Relaxed structures from a DFT study of an adlayer of atomic Al on Pt(111)

They can include metastable forms and reference structures, such as a clean host or a free molecule. Learned potentials proposed many of the starting structures, and made any amorphous part.

A slab (AlPt76), relaxed in rev-vdW-DF2 with the first 38 atoms held:
77
Lattice="12.1874 0 0 -6.0937 10.5546 0 0 0 22.5" pbc="T T F"
Pt 0 0 6
Pt 4.811 0.555 6
Pt 9.622 1.111 6
Pt 2.245 1.667 6
Pt 7.056 2.222 6
Pt -0.321 2.777 6
Pt 4.49 3.333 6
Pt 9.301 3.889 6
Pt 1.924 4.444 6
Pt 6.735 5 6
Pt -0.641 5.555 6
Pt 4.169 6.111 6
Pt -3.207 6.666 6
Pt 1.604 7.222 6
Pt 6.414 7.777 6
Pt -0.962 8.333 6
Pt 3.849 8.888 6
Pt -3.528 9.444 6
Pt 1.283 9.999 6
Pt 3.207 0.37 8.283
Pt 8.018 0.926 8.283
Pt 0.641 1.481 8.283
Pt 5.452 2.037 8.283
Pt 10.263 2.592 8.283
Pt 2.886 3.148 8.283
Pt 7.697 3.703 8.283
Pt 0.321 4.259 8.283
Pt 5.132 4.814 8.283
Pt -2.245 5.37 8.283
Pt 2.566 5.925 8.283
Pt 7.377 6.481 8.283
Pt 0 7.036 8.283
Pt 4.811 7.592 8.283
Pt -2.566 8.147 8.283
Pt 2.245 8.703 8.283
Pt -5.132 9.258 8.283
Pt -0.321 9.814 8.283
Pt 4.49 10.369 8.283
Pt 1.608 0.18 10.541
Pt 6.415 0.737 10.544
Pt 11.23 1.296 10.538
Pt 3.85 1.848 10.538
Pt 8.665 2.407 10.541
Pt 1.284 2.963 10.543
Pt 6.099 3.517 10.538
Pt 3.528 4.628 10.538
Pt 5.778 6.293 10.543
Pt 3.208 7.404 10.54
Pt 5.458 9.069 10.537
Pt 2.887 10.181 10.537
Pt -1.28 4.079 10.552
Pt 8.349 5.187 10.552
Pt 0.959 5.742 10.553
Pt -1.6 6.849 10.576
Pt -4.159 7.956 10.554
Pt 0.638 8.512 10.552
Pt -1.921 9.62 10.552
Pt 4.813 0.591 12.843
Pt 9.637 1.111 12.835
Pt 2.253 1.671 12.837
Pt 7.063 2.23 12.835
Pt -0.306 2.752 12.841
Pt 4.497 3.34 12.833
Pt 9.303 3.872 12.839
Pt 1.958 4.437 12.842
Pt 6.722 4.989 12.84
Pt 4.176 6.113 12.837
Pt 1.632 7.229 12.838
Pt 6.394 7.792 12.842
Pt 3.857 8.899 12.835
Pt -3.535 9.465 12.84
Pt 1.312 10.022 12.84
Pt -6.09 10.552 12.837
Pt -0.58 5.485 12.892
Pt -3.287 6.659 12.893
Pt -0.92 8.424 12.889
Al -1.59 6.859 14.605

A slab (AlPt76), relaxed in rev-vdW-DF2 with the first 38 atoms held:
77
Lattice="12.1874 0 0 -6.0937 10.5546 0 0 0 22.5" pbc="T T F"
Pt 0 0 6
Pt 4.811 0.555 6
Pt 9.622 1.111 6
Pt 2.245 1.667 6
Pt 7.056 2.222 6
Pt -0.321 2.777 6
Pt 4.49 3.333 6
Pt 9.301 3.889 6
Pt 1.924 4.444 6
Pt 6.735 5 6
Pt -0.641 5.555 6
Pt 4.169 6.111 6
Pt -3.207 6.666 6
Pt 1.604 7.222 6
Pt 6.414 7.777 6
Pt -0.962 8.333 6
Pt 3.849 8.888 6
Pt -3.528 9.444 6
Pt 1.283 9.999 6
Pt 3.207 0.37 8.283
Pt 8.018 0.926 8.283
Pt 0.641 1.481 8.283
Pt 5.452 2.037 8.283
Pt 10.263 2.592 8.283
Pt 2.886 3.148 8.283
Pt 7.697 3.703 8.283
Pt 0.321 4.259 8.283
Pt 5.132 4.814 8.283
Pt -2.245 5.37 8.283
Pt 2.566 5.925 8.283
Pt 7.377 6.481 8.283
Pt 0 7.036 8.283
Pt 4.811 7.592 8.283
Pt -2.566 8.147 8.283
Pt 2.245 8.703 8.283
Pt -5.132 9.258 8.283
Pt -0.321 9.814 8.283
Pt 4.49 10.369 8.283
Pt 6.416 0.736 10.537
Pt 11.233 1.285 10.546
Pt 3.847 1.846 10.542
Pt 8.665 2.402 10.538
Pt 1.284 2.954 10.543
Pt 6.097 3.517 10.539
Pt -1.28 4.068 10.54
Pt 3.532 4.628 10.541
Pt 8.342 5.185 10.542
Pt 0.964 5.737 10.538
Pt 5.782 6.301 10.545
Pt -1.605 6.851 10.542
Pt 3.215 7.406 10.542
Pt 0.642 8.514 10.539
Pt -1.929 9.625 10.546
Pt 2.894 10.178 10.542
Pt 1.603 0.173 10.569
Pt -4.171 7.967 10.569
Pt 5.467 9.071 10.57
Pt 4.831 0.563 12.836
Pt 9.618 1.122 12.838
Pt 2.261 1.696 12.839
Pt 7.064 2.223 12.832
Pt -0.319 2.793 12.84
Pt 4.501 3.335 12.833
Pt 9.309 3.887 12.835
Pt 1.929 4.454 12.834
Pt 6.745 4.988 12.836
Pt -0.628 5.56 12.834
Pt 4.173 6.105 12.836
Pt -3.181 6.645 12.84
Pt 1.61 7.22 12.832
Pt -0.94 8.333 12.838
Pt 3.83 8.887 12.84
Pt 1.289 10.006 12.833
Pt -0.03 0.054 12.918
Pt 6.4 7.721 12.921
Pt -3.46 9.454 12.916
Al -5.123 9.266 14.668

A slab (Al3Pt76), relaxed in rev-vdW-DF2 with the first 38 atoms held:
79
Lattice="12.1874 0 0 -6.0937 10.5546 0 0 0 22.5" pbc="T T F"
Pt 0 0 6
Pt 4.811 0.555 6
Pt 9.622 1.111 6
Pt 2.245 1.667 6
Pt 7.056 2.222 6
Pt -0.321 2.777 6
Pt 4.49 3.333 6
Pt 9.301 3.889 6
Pt 1.924 4.444 6
Pt 6.735 5 6
Pt -0.641 5.555 6
Pt 4.169 6.111 6
Pt -3.207 6.666 6
Pt 1.604 7.222 6
Pt 6.414 7.777 6
Pt -0.962 8.333 6
Pt 3.849 8.888 6
Pt -3.528 9.444 6
Pt 1.283 9.999 6
Pt 3.207 0.37 8.283
Pt 8.018 0.926 8.283
Pt 0.641 1.481 8.283
Pt 5.452 2.037 8.283
Pt 10.263 2.592 8.283
Pt 2.886 3.148 8.283
Pt 7.697 3.703 8.283
Pt 0.321 4.259 8.283
Pt 5.132 4.814 8.283
Pt -2.245 5.37 8.283
Pt 2.566 5.925 8.283
Pt 7.377 6.481 8.283
Pt 0 7.036 8.283
Pt 4.811 7.592 8.283
Pt -2.566 8.147 8.283
Pt 2.245 8.703 8.283
Pt -5.132 9.258 8.283
Pt -0.321 9.814 8.283
Pt 4.49 10.369 8.283
Pt 6.456 0.772 10.529
Pt 11.243 1.228 10.549
Pt 3.9 1.902 10.541
Pt -1.656 6.9 10.544
Pt 3.174 7.351 10.537
Pt 0.61 8.526 10.525
Pt -1.938 9.69 10.524
Pt 2.898 10.142 10.526
Pt 1.573 0.213 10.581
Pt 8.731 2.412 10.552
Pt 1.281 2.964 10.555
Pt 6.157 3.545 10.567
Pt -1.246 4.064 10.594
Pt 3.505 4.597 10.591
Pt 8.406 5.212 10.577
Pt 0.908 5.73 10.58
Pt 5.77 6.235 10.574
Pt -4.215 8.004 10.579
Pt 5.449 8.992 10.589
Pt 9.71 0.903 12.849
Pt 2.535 1.954 12.84
Pt -1.013 8.545 12.848
Pt 3.699 8.742 12.843
Pt 1.287 10.015 12.84
Pt 4.974 0.74 12.869
Pt -0.103 2.24 12.899
Pt 7.275 2.165 12.86
Pt 9.596 3.646 12.949
Pt 7.174 4.835 12.92
Pt -0.909 5.864 12.927
Pt 3.677 5.999 12.903
Pt -3.338 7.005 12.93
Pt 1.373 7.3 12.869
Pt -3.384 9.851 12.855
Pt 4.763 3.457 12.974
Pt 1.487 4.46 12.99
Pt 6.062 7.371 13.007
Pt 6.052 10.131 13.042
Al -0.591 4.019 14.421
Al -4.636 8.595 14.432
Al 5.402 5.383 14.454

A slab (Al3Pt76), relaxed in rev-vdW-DF2 with the first 38 atoms held:
79
Lattice="12.1874 0 0 -6.0937 10.5546 0 0 0 22.5" pbc="T T F"
Pt 0 0 6
Pt 4.811 0.555 6
Pt 9.622 1.111 6
Pt 2.245 1.667 6
Pt 7.056 2.222 6
Pt -0.321 2.777 6
Pt 4.49 3.333 6
Pt 9.301 3.889 6
Pt 1.924 4.444 6
Pt 6.735 5 6
Pt -0.641 5.555 6
Pt 4.169 6.111 6
Pt -3.207 6.666 6
Pt 1.604 7.222 6
Pt 6.414 7.777 6
Pt -0.962 8.333 6
Pt 3.849 8.888 6
Pt -3.528 9.444 6
Pt 1.283 9.999 6
Pt 3.207 0.37 8.283
Pt 8.018 0.926 8.283
Pt 0.641 1.481 8.283
Pt 5.452 2.037 8.283
Pt 10.263 2.592 8.283
Pt 2.886 3.148 8.283
Pt 7.697 3.703 8.283
Pt 0.321 4.259 8.283
Pt 5.132 4.814 8.283
Pt -2.245 5.37 8.283
Pt 2.566 5.925 8.283
Pt 7.377 6.481 8.283
Pt 0 7.036 8.283
Pt 4.811 7.592 8.283
Pt -2.566 8.147 8.283
Pt 2.245 8.703 8.283
Pt -5.132 9.258 8.283
Pt -0.321 9.814 8.283
Pt 4.49 10.369 8.283
Pt 1.603 0.176 10.539
Pt 11.22 1.296 10.544
Pt 3.85 1.838 10.542
Pt 1.278 2.956 10.544
Pt 3.527 4.616 10.54
Pt 5.773 6.281 10.531
Pt 3.198 7.398 10.546
Pt -4.165 7.951 10.538
Pt 5.45 9.063 10.53
Pt 6.415 0.728 10.576
Pt 8.658 2.399 10.563
Pt 6.095 3.499 10.551
Pt -1.28 4.071 10.573
Pt 8.345 5.172 10.551
Pt 0.957 5.734 10.564
Pt -1.597 6.837 10.558
Pt 0.637 8.509 10.582
Pt -1.917 9.619 10.556
Pt 2.881 10.177 10.554
Pt 9.649 1.094 12.845
Pt 2.237 1.649 12.85
Pt 4.479 3.327 12.845
Pt 1.949 4.402 12.845
Pt 6.713 5.012 12.846
Pt 4.202 6.087 12.845
Pt -3.251 6.662 12.845
Pt 6.408 7.758 12.838
Pt 3.895 8.864 12.837
Pt 6.091 10.522 12.841
Pt 4.716 0.548 12.892
Pt 7.061 2.277 12.908
Pt -0.272 2.707 12.886
Pt 9.244 3.889 12.895
Pt -0.609 5.618 12.917
Pt 1.696 7.138 12.904
Pt -1.078 8.33 12.896
Pt -3.585 9.434 12.856
Pt 1.342 9.982 12.918
Al -1.27 4.042 14.637
Al 0.587 8.365 14.649
Al 6.345 0.798 14.67

A slab (Al3Pt76), relaxed in rev-vdW-DF2 with the first 38 atoms held:
79
Lattice="12.1874 0 0 -6.0937 10.5546 0 0 0 22.5" pbc="T T F"
Pt 0 0 6
Pt 4.811 0.555 6
Pt 9.622 1.111 6
Pt 2.245 1.667 6
Pt 7.056 2.222 6
Pt -0.321 2.777 6
Pt 4.49 3.333 6
Pt 9.301 3.889 6
Pt 1.924 4.444 6
Pt 6.735 5 6
Pt -0.641 5.555 6
Pt 4.169 6.111 6
Pt -3.207 6.666 6
Pt 1.604 7.222 6
Pt 6.414 7.777 6
Pt -0.962 8.333 6
Pt 3.849 8.888 6
Pt -3.528 9.444 6
Pt 1.283 9.999 6
Pt 3.207 0.37 8.283
Pt 8.018 0.926 8.283
Pt 0.641 1.481 8.283
Pt 5.452 2.037 8.283
Pt 10.263 2.592 8.283
Pt 2.886 3.148 8.283
Pt 7.697 3.703 8.283
Pt 0.321 4.259 8.283
Pt 5.132 4.814 8.283
Pt -2.245 5.37 8.283
Pt 2.566 5.925 8.283
Pt 7.377 6.481 8.283
Pt 0 7.036 8.283
Pt 4.811 7.592 8.283
Pt -2.566 8.147 8.283
Pt 2.245 8.703 8.283
Pt -5.132 9.258 8.283
Pt -0.321 9.814 8.283
Pt 4.49 10.369 8.283
Pt 11.238 1.276 10.527
Pt 8.687 2.456 10.528
Pt 6.12 3.568 10.548
Pt -1.214 4.075 10.526
Pt 8.419 5.23 10.539
Pt 3.129 7.446 10.537
Pt 5.411 9.041 10.528
Pt 2.843 10.223 10.53
Pt 1.603 0.132 10.564
Pt 6.381 0.818 10.566
Pt 3.834 1.881 10.598
Pt 1.321 2.92 10.584
Pt 3.528 4.633 10.555
Pt 1.016 5.75 10.579
Pt 5.744 6.275 10.583
Pt -1.52 6.888 10.582
Pt -4.161 7.909 10.568
Pt 0.585 8.588 10.599
Pt -1.953 9.678 10.572
Pt 9.62 1.179 12.835
Pt 9.509 3.944 12.849
Pt 3.775 6.298 12.846
Pt 7.247 2.509 12.874
Pt -0.285 2.619 12.865
Pt 4.858 3.899 12.933
Pt 7.131 5.249 12.893
Pt -0.327 5.288 12.852
Pt -2.8 6.69 12.942
Pt 6.07 7.716 12.858
Pt 3.633 8.972 12.867
Pt -3.879 9.179 12.918
Pt 1.26 10.281 12.863
Pt 5.912 10.444 12.852
Pt 4.95 1.154 12.996
Pt 2.116 1.342 13.011
Pt 2.103 4.139 12.953
Pt 1.334 7.49 13.004
Pt -1.094 8.931 13.012
Al -0.746 7.025 14.418
Al 3.48 2.711 14.472
Al -2.507 10.366 14.486

A slab (Al3Pt76), relaxed in rev-vdW-DF2 with the first 38 atoms held:
79
Lattice="12.1874 0 0 -6.0937 10.5546 0 0 0 22.5" pbc="T T F"
Pt 0 0 6
Pt 4.811 0.555 6
Pt 9.622 1.111 6
Pt 2.245 1.667 6
Pt 7.056 2.222 6
Pt -0.321 2.777 6
Pt 4.49 3.333 6
Pt 9.301 3.889 6
Pt 1.924 4.444 6
Pt 6.735 5 6
Pt -0.641 5.555 6
Pt 4.169 6.111 6
Pt -3.207 6.666 6
Pt 1.604 7.222 6
Pt 6.414 7.777 6
Pt -0.962 8.333 6
Pt 3.849 8.888 6
Pt -3.528 9.444 6
Pt 1.283 9.999 6
Pt 3.207 0.37 8.283
Pt 8.018 0.926 8.283
Pt 0.641 1.481 8.283
Pt 5.452 2.037 8.283
Pt 10.263 2.592 8.283
Pt 2.886 3.148 8.283
Pt 7.697 3.703 8.283
Pt 0.321 4.259 8.283
Pt 5.132 4.814 8.283
Pt -2.245 5.37 8.283
Pt 2.566 5.925 8.283
Pt 7.377 6.481 8.283
Pt 0 7.036 8.283
Pt 4.811 7.592 8.283
Pt -2.566 8.147 8.283
Pt 2.245 8.703 8.283
Pt -5.132 9.258 8.283
Pt -0.321 9.814 8.283
Pt 4.49 10.369 8.283
Pt 1.613 0.191 10.548
Pt 6.414 0.739 10.543
Pt 11.233 1.296 10.542
Pt 8.659 2.405 10.55
Pt 8.339 5.172 10.548
Pt 5.773 6.287 10.541
Pt -1.596 6.838 10.542
Pt 3.204 7.395 10.548
Pt -4.164 7.955 10.535
Pt 0.646 8.503 10.549
Pt 5.456 9.071 10.535
Pt -1.917 9.62 10.541
Pt 2.887 10.18 10.541
Pt 3.851 1.854 10.564
Pt 1.289 2.961 10.58
Pt 6.093 3.512 10.563
Pt -1.271 4.066 10.563
Pt 3.532 4.619 10.568
Pt 0.967 5.729 10.573
Pt 4.838 0.515 12.845
Pt 9.633 1.083 12.843
Pt 4.201 6.145 12.839
Pt -3.207 6.685 12.844
Pt 6.427 7.806 12.84
Pt -0.958 8.331 12.845
Pt 3.876 8.902 12.84
Pt -3.516 9.416 12.842
Pt 1.293 9.991 12.845
Pt -6.083 10.541 12.836
Pt 2.3 1.577 12.912
Pt 7.108 2.151 12.888
Pt -0.396 2.749 12.898
Pt 4.475 3.312 12.91
Pt 9.28 3.882 12.855
Pt 1.97 4.462 12.925
Pt 6.768 5.082 12.886
Pt -0.725 5.556 12.9
Pt 1.644 7.298 12.908
Al 6.17 3.53 14.641
Al 1.251 2.853 14.668
Al 0.89 5.849 14.679

A slab (Al6Pt76), relaxed in rev-vdW-DF2 with the first 38 atoms held:
82
Lattice="12.1874 0 0 -6.0937 10.5546 0 0 0 22.5" pbc="T T F"
Pt 0 0 6
Pt 4.811 0.555 6
Pt 9.622 1.111 6
Pt 2.245 1.667 6
Pt 7.056 2.222 6
Pt -0.321 2.777 6
Pt 4.49 3.333 6
Pt 9.301 3.889 6
Pt 1.924 4.444 6
Pt 6.735 5 6
Pt -0.641 5.555 6
Pt 4.169 6.111 6
Pt -3.207 6.666 6
Pt 1.604 7.222 6
Pt 6.414 7.777 6
Pt -0.962 8.333 6
Pt 3.849 8.888 6
Pt -3.528 9.444 6
Pt 1.283 9.999 6
Pt 3.207 0.37 8.283
Pt 8.018 0.926 8.283
Pt 0.641 1.481 8.283
Pt 5.452 2.037 8.283
Pt 10.263 2.592 8.283
Pt 2.886 3.148 8.283
Pt 7.697 3.703 8.283
Pt 0.321 4.259 8.283
Pt 5.132 4.814 8.283
Pt -2.245 5.37 8.283
Pt 2.566 5.925 8.283
Pt 7.377 6.481 8.283
Pt 0 7.036 8.283
Pt 4.811 7.592 8.283
Pt -2.566 8.147 8.283
Pt 2.245 8.703 8.283
Pt -5.132 9.258 8.283
Pt -0.321 9.814 8.283
Pt 4.49 10.369 8.283
Pt 6.454 0.766 10.515
Pt 3.892 1.896 10.542
Pt 8.736 2.4 10.538
Pt 3.168 7.34 10.546
Pt 0.613 8.508 10.527
Pt -1.941 9.684 10.532
Pt 2.909 10.137 10.515
Pt 1.589 0.219 10.589
Pt 11.266 1.243 10.584
Pt 1.281 2.966 10.591
Pt 6.167 3.558 10.576
Pt -1.242 4.066 10.598
Pt 3.509 4.586 10.604
Pt 8.393 5.202 10.581
Pt 0.907 5.737 10.599
Pt 5.77 6.248 10.575
Pt -1.661 6.883 10.574
Pt -4.202 8.001 10.578
Pt 5.459 9 10.59
Pt 7.305 2.154 12.844
Pt 1.281 10 12.824
Pt 5.006 0.767 12.855
Pt 9.688 0.837 12.861
Pt 2.634 2.126 12.923
Pt 3.702 5.955 12.927
Pt -1.022 8.597 12.851
Pt 3.657 8.708 12.85
Pt -3.403 9.922 12.923
Pt -0.078 2.199 13.032
Pt 4.902 3.474 13.008
Pt 9.683 3.517 12.953
Pt 1.388 4.493 13.037
Pt 7.284 4.861 13.018
Pt -0.994 5.871 13.025
Pt -3.373 7.18 13.009
Pt 1.321 7.316 12.98
Pt 6.048 7.335 13.031
Pt 5.97 10.048 13.085
Al 1.382 0.833 14.52
Al -2.989 5.327 14.53
Al 5.44 5.385 14.513
Al -4.709 8.602 14.532
Al -0.559 3.999 14.556
Al 2.154 5.983 14.846

A slab (Al6Pt76), relaxed in rev-vdW-DF2 with the first 38 atoms held:
82
Lattice="12.1874 0 0 -6.0937 10.5546 0 0 0 22.5" pbc="T T F"
Pt 0 0 6
Pt 4.811 0.555 6
Pt 9.622 1.111 6
Pt 2.245 1.667 6
Pt 7.056 2.222 6
Pt -0.321 2.777 6
Pt 4.49 3.333 6
Pt 9.301 3.889 6
Pt 1.924 4.444 6
Pt 6.735 5 6
Pt -0.641 5.555 6
Pt 4.169 6.111 6
Pt -3.207 6.666 6
Pt 1.604 7.222 6
Pt 6.414 7.777 6
Pt -0.962 8.333 6
Pt 3.849 8.888 6
Pt -3.528 9.444 6
Pt 1.283 9.999 6
Pt 3.207 0.37 8.283
Pt 8.018 0.926 8.283
Pt 0.641 1.481 8.283
Pt 5.452 2.037 8.283
Pt 10.263 2.592 8.283
Pt 2.886 3.148 8.283
Pt 7.697 3.703 8.283
Pt 0.321 4.259 8.283
Pt 5.132 4.814 8.283
Pt -2.245 5.37 8.283
Pt 2.566 5.925 8.283
Pt 7.377 6.481 8.283
Pt 0 7.036 8.283
Pt 4.811 7.592 8.283
Pt -2.566 8.147 8.283
Pt 2.245 8.703 8.283
Pt -5.132 9.258 8.283
Pt -0.321 9.814 8.283
Pt 4.49 10.369 8.283
Pt 6.446 0.774 10.518
Pt 8.732 2.395 10.537
Pt 3.17 7.343 10.539
Pt 0.6 8.52 10.514
Pt -1.949 9.693 10.54
Pt 2.905 10.137 10.517
Pt 1.594 0.224 10.601
Pt 11.266 1.236 10.576
Pt 3.88 1.909 10.577
Pt 1.285 2.96 10.609
Pt 6.155 3.555 10.58
Pt -1.242 4.059 10.598
Pt 3.506 4.595 10.606
Pt 8.391 5.194 10.574
Pt 0.9 5.729 10.571
Pt 5.765 6.246 10.572
Pt -1.665 6.878 10.579
Pt -4.2 8.004 10.572
Pt 5.46 8.999 10.582
Pt 1.287 9.994 12.833
Pt 5.028 0.75 12.865
Pt 9.696 0.828 12.864
Pt 7.339 2.135 12.862
Pt 1.328 7.293 12.862
Pt -1.02 8.604 12.858
Pt 3.639 8.688 12.857
Pt -3.398 9.943 12.946
Pt 2.636 2.147 13.02
Pt -0.093 2.194 13.026
Pt 9.681 3.527 12.951
Pt 1.309 4.535 13.019
Pt 7.301 4.878 13.014
Pt 3.673 5.964 12.955
Pt -3.384 7.204 13.006
Pt 6.036 7.344 13.016
Pt 4.996 3.461 13.058
Pt -1.011 5.916 13.057
Pt 5.958 10.048 13.065
Al 1.326 0.811 14.543
Al 3.123 4.062 14.541
Al -3 5.349 14.539
Al 5.497 5.471 14.536
Al -4.726 8.606 14.532
Al -0.59 3.999 14.55

A slab (Al6Pt76), relaxed in rev-vdW-DF2 with the first 38 atoms held:
82
Lattice="12.1874 0 0 -6.0937 10.5546 0 0 0 22.5" pbc="T T F"
Pt 0 0 6
Pt 4.811 0.555 6
Pt 9.622 1.111 6
Pt 2.245 1.667 6
Pt 7.056 2.222 6
Pt -0.321 2.777 6
Pt 4.49 3.333 6
Pt 9.301 3.889 6
Pt 1.924 4.444 6
Pt 6.735 5 6
Pt -0.641 5.555 6
Pt 4.169 6.111 6
Pt -3.207 6.666 6
Pt 1.604 7.222 6
Pt 6.414 7.777 6
Pt -0.962 8.333 6
Pt 3.849 8.888 6
Pt -3.528 9.444 6
Pt 1.283 9.999 6
Pt 3.207 0.37 8.283
Pt 8.018 0.926 8.283
Pt 0.641 1.481 8.283
Pt 5.452 2.037 8.283
Pt 10.263 2.592 8.283
Pt 2.886 3.148 8.283
Pt 7.697 3.703 8.283
Pt 0.321 4.259 8.283
Pt 5.132 4.814 8.283
Pt -2.245 5.37 8.283
Pt 2.566 5.925 8.283
Pt 7.377 6.481 8.283
Pt 0 7.036 8.283
Pt 4.811 7.592 8.283
Pt -2.566 8.147 8.283
Pt 2.245 8.703 8.283
Pt -5.132 9.258 8.283
Pt -0.321 9.814 8.283
Pt 4.49 10.369 8.283
Pt 6.442 0.784 10.54
Pt 8.718 2.406 10.544
Pt 3.173 7.343 10.529
Pt 0.601 8.526 10.517
Pt -1.948 9.7 10.536
Pt 2.897 10.147 10.513
Pt 1.582 0.226 10.584
Pt 11.255 1.246 10.577
Pt 3.895 1.9 10.563
Pt 1.277 2.968 10.576
Pt 6.159 3.552 10.607
Pt -1.256 4.066 10.588
Pt 3.505 4.587 10.606
Pt 8.386 5.201 10.583
Pt 0.89 5.737 10.564
Pt 5.77 6.239 10.568
Pt -1.673 6.893 10.568
Pt -4.204 8.005 10.578
Pt 5.456 9.004 10.581
Pt -1.019 8.595 12.84
Pt 3.645 8.71 12.836
Pt 1.284 9.997 12.825
Pt 4.981 0.746 12.928
Pt 9.688 0.85 12.86
Pt 2.607 2.139 12.931
Pt 7.326 2.165 12.937
Pt 9.684 3.544 12.944
Pt 3.656 5.997 12.931
Pt 1.34 7.291 12.869
Pt -3.424 9.932 12.914
Pt -0.08 2.233 13.007
Pt 1.423 4.542 12.973
Pt 7.268 4.906 13.029
Pt -0.968 5.888 13.004
Pt -3.365 7.191 13.013
Pt 6.043 7.385 12.99
Pt 4.855 3.558 13.058
Pt 5.955 10.085 13.067
Al 1.35 0.849 14.521
Al -0.488 4.047 14.523
Al -2.969 5.342 14.522
Al 5.415 5.519 14.509
Al -4.722 8.617 14.521
Al 5.754 2.067 14.812

A slab (Al6Pt76), relaxed in rev-vdW-DF2 with the first 38 atoms held:
82
Lattice="12.1874 0 0 -6.0937 10.5546 0 0 0 22.5" pbc="T T F"
Pt 0 0 6
Pt 4.811 0.555 6
Pt 9.622 1.111 6
Pt 2.245 1.667 6
Pt 7.056 2.222 6
Pt -0.321 2.777 6
Pt 4.49 3.333 6
Pt 9.301 3.889 6
Pt 1.924 4.444 6
Pt 6.735 5 6
Pt -0.641 5.555 6
Pt 4.169 6.111 6
Pt -3.207 6.666 6
Pt 1.604 7.222 6
Pt 6.414 7.777 6
Pt -0.962 8.333 6
Pt 3.849 8.888 6
Pt -3.528 9.444 6
Pt 1.283 9.999 6
Pt 3.207 0.37 8.283
Pt 8.018 0.926 8.283
Pt 0.641 1.481 8.283
Pt 5.452 2.037 8.283
Pt 10.263 2.592 8.283
Pt 2.886 3.148 8.283
Pt 7.697 3.703 8.283
Pt 0.321 4.259 8.283
Pt 5.132 4.814 8.283
Pt -2.245 5.37 8.283
Pt 2.566 5.925 8.283
Pt 7.377 6.481 8.283
Pt 0 7.036 8.283
Pt 4.811 7.592 8.283
Pt -2.566 8.147 8.283
Pt 2.245 8.703 8.283
Pt -5.132 9.258 8.283
Pt -0.321 9.814 8.283
Pt 4.49 10.369 8.283
Pt 6.44 0.773 10.525
Pt 8.724 2.403 10.535
Pt 3.174 7.339 10.531
Pt 0.602 8.521 10.518
Pt -1.948 9.695 10.546
Pt 2.899 10.141 10.513
Pt 1.585 0.224 10.595
Pt 11.258 1.242 10.58
Pt 3.898 1.893 10.553
Pt 1.266 2.967 10.567
Pt 6.14 3.55 10.612
Pt -1.259 4.067 10.595
Pt 3.511 4.578 10.618
Pt 8.377 5.196 10.592
Pt 0.894 5.736 10.558
Pt 5.765 6.239 10.568
Pt -1.675 6.887 10.569
Pt -4.207 8 10.574
Pt 5.457 9.008 10.592
Pt 7.308 2.161 12.834
Pt -1.005 8.577 12.848
Pt 3.653 8.704 12.836
Pt 1.291 10.001 12.829
Pt 5.027 0.721 12.941
Pt 9.691 0.842 12.858
Pt 2.599 2.132 12.895
Pt 3.666 5.987 12.93
Pt 1.35 7.285 12.87
Pt -3.417 9.916 12.918
Pt -0.084 2.216 13.022
Pt 9.685 3.53 12.961
Pt 1.421 4.537 12.961
Pt 7.272 4.872 13.042
Pt -0.963 5.878 13.005
Pt -3.36 7.175 13.003
Pt 6.053 7.371 12.99
Pt 4.9 3.545 13.136
Pt 5.965 10.071 13.109
Al -0.48 4.04 14.526
Al -2.965 5.337 14.526
Al 5.424 5.533 14.522
Al -4.707 8.598 14.526
Al 1.365 0.847 14.559
Al 4.13 1.943 14.84

A slab (Al9Pt76), relaxed in rev-vdW-DF2 with the first 38 atoms held:
85
Lattice="12.1874 0 0 -6.0937 10.5546 0 0 0 22.5" pbc="T T F"
Pt 0 0 6
Pt 4.811 0.555 6
Pt 9.622 1.111 6
Pt 2.245 1.667 6
Pt 7.056 2.222 6
Pt -0.321 2.777 6
Pt 4.49 3.333 6
Pt 9.301 3.889 6
Pt 1.924 4.444 6
Pt 6.735 5 6
Pt -0.641 5.555 6
Pt 4.169 6.111 6
Pt -3.207 6.666 6
Pt 1.604 7.222 6
Pt 6.414 7.777 6
Pt -0.962 8.333 6
Pt 3.849 8.888 6
Pt -3.528 9.444 6
Pt 1.283 9.999 6
Pt 3.207 0.37 8.283
Pt 8.018 0.926 8.283
Pt 0.641 1.481 8.283
Pt 5.452 2.037 8.283
Pt 10.263 2.592 8.283
Pt 2.886 3.148 8.283
Pt 7.697 3.703 8.283
Pt 0.321 4.259 8.283
Pt 5.132 4.814 8.283
Pt -2.245 5.37 8.283
Pt 2.566 5.925 8.283
Pt 7.377 6.481 8.283
Pt 0 7.036 8.283
Pt 4.811 7.592 8.283
Pt -2.566 8.147 8.283
Pt 2.245 8.703 8.283
Pt -5.132 9.258 8.283
Pt -0.321 9.814 8.283
Pt 4.49 10.369 8.283
Pt 6.452 0.775 10.547
Pt 3.179 7.367 10.529
Pt 0.62 8.517 10.536
Pt -1.93 9.697 10.541
Pt 2.913 10.158 10.546
Pt 1.592 0.224 10.596
Pt 11.269 1.261 10.591
Pt 3.911 1.889 10.552
Pt 8.723 2.402 10.552
Pt 1.289 2.98 10.599
Pt 6.175 3.554 10.596
Pt -1.236 4.072 10.585
Pt 3.516 4.572 10.561
Pt 8.391 5.201 10.603
Pt 0.924 5.744 10.614
Pt 5.776 6.253 10.59
Pt -1.652 6.887 10.563
Pt -4.195 8.003 10.572
Pt 5.464 9.012 10.591
Pt 3.767 5.948 12.824
Pt -1.034 8.582 12.85
Pt 9.706 0.911 12.907
Pt 2.641 2.15 12.904
Pt 9.692 3.577 12.927
Pt 3.693 8.705 12.902
Pt -3.388 9.92 12.931
Pt 1.273 10 12.862
Pt 4.984 0.784 12.98
Pt 7.316 2.222 12.951
Pt 4.903 3.508 13.042
Pt -0.98 5.872 13.017
Pt -3.352 7.168 13.001
Pt 1.333 7.269 12.986
Pt -0.054 2.237 13.063
Pt 1.411 4.514 13.088
Pt 7.279 4.901 13.083
Pt 6.091 7.347 13.073
Pt 6.05 10.069 13.069
Al 1.458 0.869 14.549
Al -0.568 4.031 14.584
Al -2.97 5.344 14.571
Al 5.392 5.423 14.565
Al -4.62 8.581 14.576
Al 6.619 0.777 14.818
Al 2.369 5.922 14.869
Al 2.048 8.741 14.888
Al 4.349 10.198 14.859
